Relaxed crystal structures

FeRuP (Pnma), no spin, relaxed in r2SCAN:
{"group": "Pnma", "cell": {"a": 5.705, "b": 3.678, "c": 6.558}, "sites": [["Ru", "4c", 0.0271, 0.25, 0.1642], ["Fe", "4c", 0.1402, 0.25, 0.5657], ["P", "4c", 0.2661, 0.25, 0.8799]]}
